Relaxed structures from a DFT study of these cases:
- a regular Si-Si bond with added H near the interface of SiO2 on Si(001) (model 3)
- a regular Si-Si bond near the interface of SiO2 on Si(001) (model 3)

They can include metastable forms and reference structures, such as a clean host or a free molecule. Learned potentials proposed many of the starting structures, and made any amorphous part.

A periodic cell (H7O69Si133, charge -1), relaxed in r2SCAN:
209
Lattice="10.8886 0 0 0 10.8886 0 0.5359 0.1607 30.0152" pbc="T T T"
O 2.81 8.2 0.136
O 8.318 2.71 0.236
Si 4.399 4.111 0.634
Si 1.654 7.109 0.595
Si 3.933 9.32 0.611
Si 1.285 1.301 0.712
Si 9.143 9.106 0.74
Si 7.249 1.567 0.769
Si 9.428 3.783 0.826
Si 7.451 7.388 0.763
Si 2.814 5.417 1.84
Si 5.574 8.218 1.936
Si 2.832 0.044 1.956
Si 8.32 5.528 1.963
Si 0.092 8.214 1.965
Si 5.677 2.777 2.054
Si 8.301 10.852 2.093
Si 0.04 2.63 2.171
Si 4.224 1.394 3.324
Si 1.484 4.098 3.319
Si 4.217 6.771 3.256
Si 1.458 9.579 3.339
Si 6.982 4.173 3.397
Si 9.712 6.799 3.373
Si 6.838 9.575 3.405
Si 9.629 1.277 3.516
Si 2.85 8.163 4.633
Si 2.852 2.748 4.688
Si 0.159 5.444 4.736
Si 5.554 5.479 4.72
Si 8.276 8.176 4.688
Si 5.528 0.05 4.763
Si 8.289 2.748 4.759
Si 0.146 10.857 4.811
Si 1.5 1.387 6.091
Si 6.909 1.404 6.11
Si 4.203 4.105 6.074
Si 9.677 4.088 6.099
Si 1.515 6.827 6.066
Si 6.925 6.833 6.081
Si 4.17 9.528 6.062
Si 9.628 9.506 6.105
Si 2.855 5.467 7.447
Si 8.292 5.454 7.431
Si 5.554 8.196 7.437
Si 11.013 8.157 7.437
Si 2.835 10.897 7.443
Si 8.281 10.908 7.448
Si 0.134 2.727 7.464
Si 5.554 2.759 7.456
Si 4.195 1.383 8.791
Si 9.642 1.373 8.827
Si 1.497 4.092 8.808
Si 6.935 4.106 8.813
Si 4.212 6.831 8.822
Si 9.66 6.798 8.797
Si 1.463 9.54 8.801
Si 6.907 9.561 8.807
Si 8.28 8.167 10.125
Si 2.859 2.736 10.174
Si 8.276 2.739 10.193
Si 11.016 5.435 10.159
Si 5.585 5.467 10.176
Si 2.831 8.197 10.172
Si 5.545 10.939 10.159
Si 11.004 10.893 10.179
Si 1.502 1.365 11.526
Si 4.234 4.099 11.538
Si 9.661 4.097 11.545
Si 1.486 6.791 11.516
Si 6.951 6.825 11.537
Si 9.616 9.512 11.498
Si 4.177 9.602 11.52
Si 6.873 1.402 11.56
Si 10.959 8.117 12.833
Si 5.566 8.236 12.816
Si 8.224 10.861 12.835
Si 11.037 2.721 12.868
Si 2.892 5.466 12.885
Si 8.306 5.457 12.925
Si 2.822 10.915 12.95
Si 5.543 2.776 12.989
Si 9.602 1.329 14.111
Si 1.536 4.086 14.223
Si 4.26 6.907 14.205
Si 1.375 9.483 14.162
Si 6.953 4.153 14.35
Si 9.649 6.817 14.313
Si 6.87 9.538 14.262
Si 4.154 1.425 14.373
Si 2.791 8.204 15.503
Si 10.862 10.834 15.524
Si 8.375 2.699 15.559
Si 11.079 5.434 15.582
Si 5.729 5.742 15.638
Si 8.233 8.178 15.639
Si 5.546 10.926 15.662
Si 2.978 2.971 15.766
O 1.334 0.723 16.073
H 10.17 1.102 16.702
Si 10.157 3.651 16.754
Si 7.24 1.141 16.921
Si 4.175 4.618 16.855
Si 1.781 6.589 16.874
Si 3.994 9.633 16.889
Si 9.359 9.736 16.911
Si 0.743 1.855 17.154
O 2.236 2.628 17.211
Si 6.892 7.096 17.239
O 2.999 5.631 17.421
O 8.217 10.811 17.436
H 3.121 10.54 17.681
O 4.994 4.012 18.134
H 9.762 4.001 18.137
O 6.716 1.975 18.233
O 1.06 7.235 18.19
O 9.942 8.992 18.266
Si 5.369 8.511 18.361
O 0.521 1.209 18.641
Si 6.284 3.395 18.873
O 7.544 4.427 18.91
O 9.555 6.42 18.948
Si 10.6 7.672 18.949
Si 7.979 5.996 19.104
O 5.981 9.784 19.236
O 4.746 7.501 19.519
Si 10.967 1.191 20.165
O 9.353 1.087 20.449
O 5.808 3.127 20.385
O 11.036 8.088 20.458
O 7.712 6.305 20.702
Si 5.658 10.369 20.711
O 4.681 0.764 20.765
O 0.602 2.555 20.835
O 0.722 10.729 20.818
O 3.229 2.898 21.048
Si 4.555 7.647 21.122
Si 4.71 2.314 21.234
O 1.593 4.922 21.446
Si 10.941 9.385 21.417
O 7.05 10.844 21.361
O 3.034 7.234 21.497
O 4.917 9.176 21.54
Si 8.612 0.204 21.596
Si 1.772 3.301 21.635
O 9.361 9.66 21.686
O 5.513 6.66 21.967
Si 7.01 6.091 22.146
Si 2.35 6.035 22.337
O 6.991 4.534 22.622
O 5.222 2.495 22.769
O 0.795 9.095 22.818
O 8.763 0.957 23.018
O 3.513 5.216 23.117
O 1.573 2.823 23.165
O 7.71 6.94 23.345
O 1.389 6.64 23.484
Si 6.221 3.476 23.586
H 2.06 3.256 23.872
Si 0.675 7.996 23.985
O 10.032 7.652 24.27
O 7.236 2.547 24.435
Si 8.123 1.195 24.47
O 5.369 4.332 24.672
Si 3.96 5.107 24.653
Si 8.571 7.177 24.69
O 7.222 10.789 24.905
O 2.781 4.219 25.339
O 4.092 6.568 25.319
O 1.334 8.559 25.334
O 9.356 1.422 25.496
O 8.673 5.775 25.517
O 7.966 8.344 25.653
O 5.455 8.833 25.723
H 2.818 10.554 25.825
Si 6.909 9.548 25.908
O 0.774 2.699 26.168
Si 4.571 7.655 26.419
Si 2.149 9.404 26.441
Si 10.172 2.222 26.629
Si 2.056 3.567 26.625
O 9.353 3.584 26.979
Si 8.966 5.163 26.986
O 3.27 8.382 27.058
O 3.135 2.602 27.34
O 5.303 4.147 27.422
O 6.956 10.177 27.411
O 5.433 6.829 27.529
O 1.658 4.776 27.611
O 1.127 9.952 27.575
O 5.394 1.438 27.729
O 10.198 6.009 27.652
O 10.364 1.174 27.857
O 7.622 5.338 27.861
Si 4.587 2.808 28.013
Si 6.035 5.437 28.107
Si 6.169 0.218 28.48
Si 0.579 5.528 28.548
Si 11.035 10.762 28.574
O 9.923 9.739 29.175
O 1.361 6.738 29.281
H 7.701 7.315 29.343
O 5.106 10.176 29.279
O 7.22 0.915 29.482
O 4.432 3.098 29.6
O 10.895 4.456 29.603
H 2.34 2.401 29.73
O 5.758 5.357 29.709
O 0.951 0.351 29.888

A periodic cell (H7O69Si133, charge -1), relaxed in r2SCAN:
209
Lattice="10.8886 0 0 0 10.8886 0 0.5359 0.1607 30.0152" pbc="T T T"
O 2.817 8.217 0.118
O 8.325 2.736 0.229
Si 4.413 4.124 0.647
Si 1.658 7.131 0.578
Si 3.934 9.341 0.599
Si 1.285 1.325 0.703
Si 7.465 7.403 0.75
Si 9.154 9.119 0.733
Si 7.259 1.593 0.764
Si 9.433 3.804 0.83
Si 2.823 5.439 1.822
Si 2.841 0.066 1.939
Si 5.588 8.241 1.913
Si 8.335 5.551 1.958
Si 0.111 8.237 1.952
Si 5.7 2.799 2.058
Si 8.32 10.875 2.072
Si 0.054 2.655 2.166
Si 4.237 6.79 3.231
Si 4.245 1.408 3.304
Si 1.506 4.12 3.302
Si 1.48 9.597 3.323
Si 7.008 4.194 3.391
Si 9.74 6.819 3.355
Si 6.861 9.597 3.378
Si 9.648 1.293 3.498
Si 2.88 8.184 4.608
Si 5.559 0.071 4.737
Si 2.883 2.772 4.66
Si 8.321 2.768 4.742
Si 0.19 5.468 4.716
Si 5.58 5.506 4.696
Si 8.312 8.208 4.655
Si 0.173 10.88 4.786
Si 4.238 4.124 6.045
Si 1.553 6.847 6.041
Si 6.967 6.865 6.036
Si 4.208 9.546 6.031
Si 1.534 1.409 6.051
Si 6.943 1.421 6.085
Si 9.713 4.108 6.072
Si 9.666 9.531 6.081
Si 8.326 0.046 7.421
Si 0.181 2.75 7.426
Si 5.595 2.783 7.424
Si 2.9 5.489 7.417
Si 8.335 5.492 7.381
Si 0.169 8.184 7.407
Si 5.608 8.222 7.394
Si 2.871 10.92 7.395
Si 4.228 1.399 8.741
Si 9.698 1.401 8.788
Si 1.542 4.111 8.771
Si 6.982 4.151 8.755
Si 4.281 6.848 8.771
Si 9.704 6.824 8.757
Si 1.524 9.559 8.763
Si 6.959 9.577 8.773
Si 5.59 0.077 10.098
Si 2.907 2.753 10.13
Si 8.347 2.814 10.116
Si 0.186 5.473 10.11
Si 5.64 5.489 10.143
Si 2.927 8.222 10.112
Si 8.324 8.177 10.096
Si 11.053 10.901 10.13
Si 6.917 1.49 11.423
Si 1.593 6.812 11.434
Si 1.554 1.371 11.47
Si 4.282 4.117 11.494
Si 9.713 4.162 11.505
Si 7.003 6.833 11.525
Si 9.67 9.522 11.453
Si 4.284 9.594 11.486
Si 11.07 8.115 12.746
Si 8.234 10.944 12.665
Si 11.093 2.763 12.78
Si 2.97 5.496 12.845
Si 5.66 8.244 12.843
Si 5.633 2.821 12.918
Si 8.372 5.504 12.938
Si 2.922 10.928 12.864
Si 9.614 1.388 13.949
Si 1.596 4.091 14.145
Si 1.518 9.476 14.074
Si 4.329 6.894 14.227
Si 7.024 9.625 14.177
Si 4.29 1.399 14.256
Si 9.776 6.87 14.279
Si 7 4.177 14.352
Si 10.605 10.516 15.107
Si 8.935 8.83 15.304
Si 8.335 2.583 15.508
Si 2.774 8.121 15.514
Si 3.005 2.845 15.597
Si 11.092 5.335 15.556
Si 5.579 10.862 15.62
Si 5.804 5.765 15.712
O 11.049 0.26 16.56
O 2.13 2.019 16.738
Si 10.081 3.54 16.708
Si 4.203 4.5 16.814
Si 3.983 9.586 16.828
Si 1.763 6.457 16.904
Si 7.22 1.032 16.955
Si 0.59 1.7 17.167
O 2.991 5.471 17.359
Si 6.859 7.175 17.472
H 3.069 10.556 17.491
O 8.15 10.706 17.521
Si 8.479 9.056 17.629
O 4.944 3.866 18.122
H 9.672 3.947 18.067
O 10.045 8.685 18.091
O 6.742 1.941 18.229
O 1.097 6.948 18.307
Si 5.182 8.458 18.459
O 0.478 1.466 18.756
Si 6.243 3.318 18.907
O 7.46 4.39 18.996
O 9.529 6.233 19.038
Si 10.607 7.458 18.979
H 7.92 8.87 19.039
Si 7.915 5.957 19.219
O 5.678 9.803 19.301
O 4.409 7.543 19.593
Si 10.888 1.173 20.246
O 5.729 3 20.398
O 9.271 1.034 20.462
O 10.991 7.986 20.471
O 0.641 10.642 20.73
O 7.727 6.269 20.824
Si 5.522 10.314 20.822
O 4.547 0.701 20.964
O 0.508 2.436 21.095
O 3.145 2.883 21.082
Si 4.404 7.604 21.207
Si 4.617 2.277 21.308
Si 10.88 9.308 21.388
O 6.97 10.768 21.366
Si 8.532 0.132 21.6
O 1.48 4.845 21.601
O 2.902 7.204 21.651
O 4.856 9.096 21.678
O 9.307 9.601 21.68
Si 1.719 3.229 21.781
O 5.412 6.556 21.914
Si 6.92 6.062 22.199
Si 2.238 5.981 22.463
O 6.944 4.501 22.656
O 5.13 2.519 22.832
O 0.751 9.049 22.793
O 8.698 0.899 23.016
O 3.446 5.186 23.196
O 1.658 2.732 23.314
O 7.521 6.939 23.434
Si 6.176 3.461 23.63
O 1.274 6.591 23.606
H 2.168 3.195 23.986
Si 0.571 7.992 23.995
O 9.901 7.7 24.199
Si 8.094 1.169 24.476
O 7.192 2.511 24.45
O 5.364 4.345 24.724
Si 3.945 5.099 24.714
Si 8.484 7.178 24.707
O 7.205 10.764 24.929
O 4.071 6.574 25.346
O 2.793 4.193 25.41
O 1.189 8.579 25.356
O 9.341 1.43 25.481
O 8.674 5.772 25.508
O 7.913 8.316 25.723
H 2.766 10.527 25.737
O 5.41 8.859 25.769
Si 6.878 9.543 25.947
O 0.747 2.705 26.214
Si 4.521 7.674 26.444
Si 2.083 9.417 26.409
Si 10.134 2.23 26.634
Si 2.032 3.56 26.679
O 9.31 3.589 26.983
Si 8.94 5.171 26.984
O 3.193 8.389 27.036
O 3.099 2.592 27.409
O 5.247 4.178 27.443
O 6.953 10.193 27.437
O 1.645 4.799 27.628
O 5.374 6.858 27.569
O 1.12 10.021 27.563
O 5.397 1.468 27.721
O 10.169 6.013 27.662
O 7.581 5.365 27.834
O 10.301 1.187 27.869
Si 4.569 2.82 28.037
Si 6.001 5.463 28.115
Si 6.161 0.249 28.483
Si 0.562 5.554 28.552
Si 11.013 10.793 28.572
O 9.928 9.739 29.166
O 1.341 6.773 29.273
H 7.728 7.319 29.329
O 5.088 10.213 29.27
O 7.21 0.946 29.487
O 4.453 3.094 29.63
O 10.902 4.478 29.612
H 2.342 2.425 29.725
O 5.767 5.371 29.721
O 0.925 0.39 29.886

A periodic cell (H7O69Si133, net moment 1 μB), relaxed in r2SCAN:
209
Lattice="10.8886 0 0 0 10.8886 0 0.5359 0.1607 30.0152" pbc="T T T"
O 2.819 8.217 0.137
O 8.325 2.73 0.231
Si 4.407 4.123 0.619
Si 1.664 7.125 0.588
Si 3.941 9.338 0.611
Si 1.294 1.312 0.7
Si 9.15 9.118 0.736
Si 7.257 1.583 0.756
Si 9.436 3.801 0.821
Si 7.458 7.402 0.757
Si 2.826 5.433 1.829
Si 5.585 8.236 1.931
Si 2.842 0.063 1.952
Si 5.686 2.794 2.043
Si 8.329 5.545 1.958
Si 0.102 8.23 1.958
Si 8.31 10.869 2.082
Si 0.052 2.646 2.16
Si 4.227 6.789 3.246
Si 4.236 1.413 3.317
Si 1.495 4.116 3.307
Si 1.467 9.597 3.33
Si 6.99 4.191 3.387
Si 9.723 6.818 3.366
Si 6.85 9.594 3.396
Si 9.637 1.296 3.502
Si 2.862 8.184 4.621
Si 2.865 2.77 4.678
Si 8.301 2.768 4.746
Si 0.173 5.463 4.726
Si 5.565 5.5 4.707
Si 8.291 8.2 4.679
Si 5.543 0.071 4.754
Si 0.156 10.88 4.796
Si 4.184 9.548 6.05
Si 1.511 1.408 6.075
Si 6.924 1.426 6.1
Si 4.217 4.129 6.063
Si 9.689 4.107 6.087
Si 1.529 6.849 6.054
Si 6.937 6.855 6.066
Si 9.644 9.534 6.094
Si 8.301 0.046 7.439
Si 5.57 2.785 7.442
Si 2.872 5.494 7.436
Si 8.305 5.478 7.413
Si 0.142 8.188 7.421
Si 5.57 8.217 7.423
Si 2.847 10.919 7.424
Si 0.149 2.748 7.45
Si 4.202 1.411 8.767
Si 9.663 1.399 8.821
Si 1.511 4.118 8.79
Si 6.949 4.133 8.8
Si 9.67 6.833 8.769
Si 4.232 6.855 8.813
Si 1.488 9.561 8.792
Si 6.924 9.584 8.789
Si 5.556 0.08 10.125
Si 11.03 5.477 10.122
Si 8.289 8.186 10.111
Si 2.876 2.767 10.155
Si 8.297 2.777 10.179
Si 5.602 5.49 10.171
Si 2.862 8.225 10.168
Si 11.028 10.913 10.167
Si 1.525 1.396 11.507
Si 6.874 1.436 11.518
Si 4.247 4.124 11.533
Si 9.674 4.165 11.517
Si 1.514 6.803 11.492
Si 6.962 6.851 11.536
Si 9.633 9.528 11.476
Si 4.226 9.626 11.514
Si 11.064 2.794 12.808
Si 10.976 8.113 12.802
Si 5.597 8.259 12.839
Si 8.208 10.879 12.773
Si 2.888 0.083 12.925
Si 2.913 5.493 12.888
Si 8.317 5.5 12.935
Si 5.569 2.807 12.976
Si 9.549 1.441 13.964
Si 1.468 9.469 14.064
Si 1.56 4.096 14.218
Si 4.268 6.937 14.226
Si 9.688 6.835 14.329
Si 6.935 9.559 14.269
Si 4.227 1.444 14.389
Si 6.945 4.198 14.357
Si 10.834 10.823 15.127
Si 8.353 2.698 15.53
Si 2.782 8.218 15.542
Si 11.089 5.409 15.592
Si 3.03 3.003 15.748
Si 5.738 5.791 15.686
Si 8.35 8.264 15.673
Si 5.604 10.908 15.681
O 0.926 0.86 16.059
Si 10.089 3.655 16.772
Si 7.286 1.14 16.939
Si 4.152 4.682 16.902
Si 1.715 6.622 16.916
Si 4.03 9.633 16.903
H 10.819 10.021 17.146
Si 0.772 1.989 17.209
O 2.3 2.553 17.199
Si 9.38 9.65 17.222
Si 6.978 7.127 17.26
O 2.939 5.662 17.469
O 8.411 10.95 17.493
H 3.153 10.577 17.655
H 9.666 4.002 18.137
O 6.688 1.982 18.206
O 4.936 4.009 18.165
O 0.904 7.322 18.158
Si 5.412 8.508 18.387
O 11.203 1.235 18.564
O 9.495 8.749 18.606
Si 6.233 3.378 18.887
O 7.488 4.408 18.914
O 9.596 6.19 19.087
Si 10.49 7.549 19.098
Si 7.974 5.947 19.156
O 5.998 9.791 19.255
O 4.78 7.478 19.515
Si 10.903 1.165 20.143
O 5.784 3.088 20.393
O 9.308 1.076 20.483
O 11.034 7.995 20.558
O 7.659 6.301 20.723
Si 5.646 10.348 20.743
O 0.677 10.668 20.695
O 4.665 0.739 20.786
O 0.625 2.506 20.773
O 3.215 2.877 21.064
Si 4.537 7.616 21.119
Si 4.691 2.287 21.263
O 1.558 4.894 21.426
O 3.009 7.194 21.436
Si 10.934 9.363 21.43
O 7.031 10.806 21.415
O 4.885 9.148 21.532
Si 8.591 0.185 21.645
Si 1.748 3.277 21.627
O 9.363 9.653 21.717
O 5.475 6.639 21.992
Si 6.975 6.08 22.178
Si 2.312 6.022 22.31
O 6.968 4.519 22.629
O 5.21 2.473 22.789
O 0.822 9.151 22.825
O 8.751 0.961 23.047
O 1.508 2.796 23.147
O 3.468 5.211 23.104
O 1.352 6.662 23.434
O 7.678 6.937 23.362
Si 6.199 3.468 23.606
H 1.965 3.236 23.872
Si 0.665 8.02 23.97
O 10.008 7.7 24.213
Si 8.107 1.2 24.501
O 7.217 2.551 24.46
Si 3.923 5.112 24.641
O 5.334 4.339 24.663
Si 8.572 7.192 24.686
O 7.207 10.79 24.915
O 2.746 4.221 25.321
O 4.062 6.575 25.302
O 1.316 8.54 25.337
O 9.339 1.429 25.523
O 8.713 5.791 25.504
O 7.966 8.348 25.659
O 5.45 8.829 25.712
H 2.798 10.548 25.785
Si 6.9 9.545 25.914
O 0.767 2.7 26.172
Si 4.555 7.657 26.405
Si 2.136 9.407 26.428
Si 10.166 2.235 26.646
Si 2.048 3.572 26.625
O 9.356 3.603 26.989
Si 8.978 5.184 26.982
O 3.261 8.392 27.049
O 3.139 2.614 27.328
O 5.315 4.15 27.411
O 6.949 10.172 27.416
O 5.414 6.829 27.513
O 1.66 4.785 27.609
O 1.122 9.97 27.56
O 5.398 1.445 27.719
O 10.205 6.03 27.656
O 7.623 5.37 27.837
O 10.363 1.193 27.878
Si 4.592 2.816 28.003
Si 6.036 5.447 28.091
Si 6.171 0.23 28.476
Si 0.588 5.545 28.545
Si 11.039 10.773 28.573
O 9.93 9.747 29.172
O 1.374 6.755 29.275
H 7.708 7.327 29.338
O 5.108 10.198 29.283
O 7.227 0.932 29.472
O 4.436 3.109 29.591
O 10.907 4.477 29.605
H 2.344 2.41 29.713
O 5.767 5.368 29.695
O 0.964 0.35 29.888

A periodic cell (H7O69Si133, charge +1), relaxed in r2SCAN:
209
Lattice="10.8886 0 0 0 10.8886 0 0.5359 0.1607 30.0152" pbc="T T T"
O 2.796 8.189 0.142
O 8.308 2.702 0.24
Si 4.386 4.094 0.638
Si 1.637 7.099 0.587
Si 3.915 9.312 0.61
Si 1.269 1.294 0.715
Si 9.125 9.093 0.73
Si 7.239 1.561 0.769
Si 9.42 3.777 0.816
Si 7.437 7.375 0.751
Si 2.8 5.407 1.83
Si 5.563 8.208 1.924
Si 2.817 0.033 1.954
Si 8.309 5.519 1.952
Si 0.076 8.204 1.954
Si 5.668 2.764 2.055
Si 8.292 10.84 2.084
Si 10.922 2.631 2.168
Si 4.207 6.758 3.239
Si 4.216 1.378 3.315
Si 1.478 4.091 3.312
Si 1.444 9.564 3.328
Si 6.975 4.163 3.386
Si 9.702 6.787 3.36
Si 6.829 9.562 3.391
Si 9.622 1.265 3.499
Si 2.841 8.148 4.612
Si 5.522 0.036 4.749
Si 2.846 2.735 4.672
Si 8.284 2.734 4.74
Si 0.151 5.433 4.722
Si 5.545 5.466 4.7
Si 8.268 8.164 4.67
Si 0.134 10.843 4.796
Si 1.511 6.813 6.046
Si 4.164 9.509 6.039
Si 1.494 1.37 6.065
Si 6.906 1.39 6.089
Si 4.2 4.089 6.053
Si 9.671 4.07 6.078
Si 6.918 6.818 6.056
Si 9.619 9.492 6.09
Si 5.553 2.745 7.432
Si 11.02 2.707 7.435
Si 8.284 5.437 7.4
Si 2.854 5.452 7.422
Si 11.01 8.141 7.413
Si 5.548 8.177 7.41
Si 2.827 10.877 7.41
Si 8.276 10.896 7.429
Si 4.186 1.364 8.75
Si 9.647 1.357 8.803
Si 1.495 4.071 8.772
Si 6.933 4.094 8.786
Si 4.216 6.808 8.796
Si 9.651 6.78 8.763
Si 1.469 9.516 8.773
Si 6.899 9.54 8.777
Si 2.865 2.723 10.132
Si 11.014 5.416 10.112
Si 8.269 8.143 10.091
Si 2.835 8.171 10.143
Si 5.53 10.921 10.115
Si 11.008 10.863 10.146
Si 8.281 2.731 10.157
Si 5.59 5.452 10.156
Si 1.512 1.34 11.475
Si 6.862 1.39 11.489
Si 4.233 4.079 11.503
Si 9.652 4.106 11.511
Si 1.49 6.751 11.471
Si 6.952 6.815 11.523
Si 9.614 9.482 11.458
Si 4.202 9.554 11.491
Si 11.069 2.73 12.791
Si 10.936 8.048 12.783
Si 5.581 8.213 12.83
Si 8.179 10.821 12.753
Si 5.564 2.762 12.932
Si 2.896 5.444 12.853
Si 8.318 5.471 12.917
Si 2.875 10.922 12.891
Si 9.497 1.401 13.96
Si 1.491 9.343 14.042
Si 1.553 4.05 14.191
Si 4.252 6.871 14.19
Si 4.241 1.377 14.333
Si 6.94 4.161 14.298
Si 6.901 9.53 14.269
Si 9.677 6.786 14.355
Si 10.912 10.814 14.997
Si 8.332 2.7 15.515
Si 2.794 8.129 15.55
Si 11.097 5.346 15.6
Si 5.717 5.711 15.623
Si 3.003 2.877 15.668
Si 8.299 8.234 15.664
Si 5.594 10.891 15.699
O 0.531 0.419 16.42
Si 10.089 3.59 16.769
Si 4.191 4.518 16.825
Si 7.291 1.168 16.945
Si 1.783 6.484 16.925
Si 3.958 9.636 16.869
O 2.211 2.243 16.99
Si 6.838 7.109 17.223
Si 0.668 1.827 17.262
O 8.501 0.141 17.417
O 2.994 5.491 17.395
H 3.034 10.582 17.548
Si 8.836 9.441 17.606
O 4.996 3.905 18.093
H 9.677 3.976 18.133
O 10.295 9.005 18.191
O 6.802 1.996 18.258
O 1.14 7.052 18.303
Si 5.284 8.523 18.383
O 0.364 1.337 18.741
H 7.927 8.967 18.673
Si 6.298 3.397 18.898
O 7.513 4.484 18.895
O 9.528 6.499 18.908
Si 10.703 7.634 19.003
Si 7.958 6.05 19.123
O 5.835 9.839 19.221
O 4.7 7.488 19.518
Si 10.893 1.209 20.295
O 5.796 3.134 20.39
O 9.284 1.077 20.528
O 11.068 8.059 20.513
O 7.712 6.341 20.711
Si 5.579 10.376 20.741
O 4.645 0.794 20.807
O 0.678 10.717 20.826
O 0.568 2.542 20.969
O 3.205 2.936 21.037
Si 4.505 7.63 21.135
Si 4.683 2.349 21.264
O 7.006 10.771 21.36
O 1.54 4.906 21.542
O 2.993 7.197 21.492
O 4.831 9.171 21.531
Si 10.926 9.369 21.464
Si 8.555 0.147 21.653
Si 1.773 3.294 21.724
O 9.332 9.612 21.67
O 5.5 6.665 21.948
Si 6.999 6.111 22.164
Si 2.327 6.03 22.397
O 6.986 4.55 22.614
O 5.201 2.539 22.786
O 0.774 9.114 22.864
O 8.717 0.876 23.071
O 3.513 5.225 23.148
O 1.668 2.76 23.236
O 7.685 6.965 23.355
O 1.395 6.669 23.54
Si 6.223 3.503 23.604
H 2.139 3.204 23.95
Si 0.655 8.012 24.04
O 10.01 7.649 24.275
O 7.237 2.557 24.426
Si 8.087 1.184 24.519
O 5.387 4.367 24.689
Si 3.957 5.108 24.69
Si 8.549 7.186 24.71
O 7.156 10.806 24.953
O 2.792 4.187 25.352
O 4.058 6.566 25.358
O 1.292 8.585 25.388
O 9.331 1.411 25.524
O 8.639 5.779 25.523
O 7.95 8.36 25.661
O 5.43 8.822 25.747
H 2.819 10.556 25.845
Si 6.877 9.543 25.94
O 0.755 2.694 26.177
Si 4.545 7.653 26.456
Si 2.141 9.422 26.48
Si 10.154 2.223 26.647
Si 2.04 3.554 26.639
O 9.333 3.585 26.982
Si 8.942 5.162 26.991
O 3.248 8.385 27.093
O 3.109 2.588 27.365
O 5.271 4.144 27.436
O 6.938 10.155 27.446
O 1.643 4.781 27.602
O 5.41 6.826 27.56
O 1.136 9.984 27.618
O 5.385 1.435 27.728
O 10.175 6.009 27.654
O 10.345 1.186 27.885
O 7.599 5.33 27.87
Si 4.567 2.797 28.023
Si 6.014 5.429 28.12
Si 6.147 0.216 28.49
Si 0.562 5.526 28.539
Si 11.011 10.771 28.596
O 9.9 9.729 29.17
O 1.341 6.735 29.279
H 7.688 7.297 29.334
O 5.075 10.185 29.288
O 7.198 0.909 29.494
O 4.42 3.076 29.615
O 10.887 4.449 29.597
H 2.324 2.371 29.712
O 5.748 5.343 29.725
O 0.891 0.346 29.94
